Relaxed structures: P-3m1 BaMg2Bi2(0001) on Fm-3m Na2Se(111)

1 cell of BaMg2Bi2(0001) on 1 of Na2Se(111), with [2-1-10] along [10-1]; the film is strained by −2.0% and −2.0% in the plane and +1.5% along its normal. The learned potential PET-MAD placed the film on the substrate, for up to three pairs of terminations. DFT then relaxed up to 6 Å on each side of the interface, with the rest of the substrate held and the rest of the film rigid, and the same atoms of each slab alone.

The interface (3 Ba, 6 Bi, 6 Mg, 10 Na and 5 Se atoms), relaxed in r2SCAN+rVV10:
30
Lattice="4.7628 0 0 -2.3814 4.1247 0 0 0 56" pbc="T T F"
Na 2.386 1.377 7.055
Se 0.006 2.751 7.927
Na 0.01 0.006 8.949
Na -0.005 2.747 10.875
Se 0 0 11.85
Na 2.381 1.375 12.822
Na 0 0 14.767
Se 2.381 1.375 15.739
Na 0 2.75 16.711
Na 2.381 1.375 18.656
Se 0 2.75 19.628
Na 0 0.002 20.563
Na -0.002 2.762 22.576
Se -0.002 0.013 23.453
Na 2.38 1.389 24.537
Mg 0.001 0.015 26.125
Bi 0 2.765 26.978
Ba 2.386 1.389 29.256
Bi 0.008 0.013 31.48
Mg 0.007 2.763 32.438
Mg 0.007 0.013 34.44
Bi 0.008 2.763 35.399
Ba 2.389 1.388 37.624
Bi 0.008 0.013 39.849
Mg 0.007 2.763 40.807
Mg 0.007 0.013 42.808
Bi 0.008 2.763 43.768
Ba 2.391 1.392 46.007
Bi 0.007 0.014 48.337
Mg 0.005 2.765 48.955

The strained slab of P-3m1 BaMg2Bi2(0001) alone (3 Ba, 6 Bi and 6 Mg atoms), relaxed in r2SCAN+rVV10:
15
Lattice="4.7628 0 0 -2.3814 4.1247 0 0 0 35.84" pbc="T T F"
Mg -0.003 0.019 6.588
Bi 0 2.767 7.205
Ba 2.382 1.396 9.54
Bi 0.006 0.022 11.778
Mg 0.006 2.772 12.736
Mg 0.006 0.022 14.737
Bi 0.006 2.772 15.697
Ba 2.387 1.397 17.922
Bi 0.006 0.022 20.146
Mg 0.006 2.772 21.104
Mg 0.006 0.022 23.106
Bi 0.006 2.772 24.065
Ba 2.389 1.4 26.305
Bi 0.005 0.022 28.634
Mg 0.003 2.774 29.252
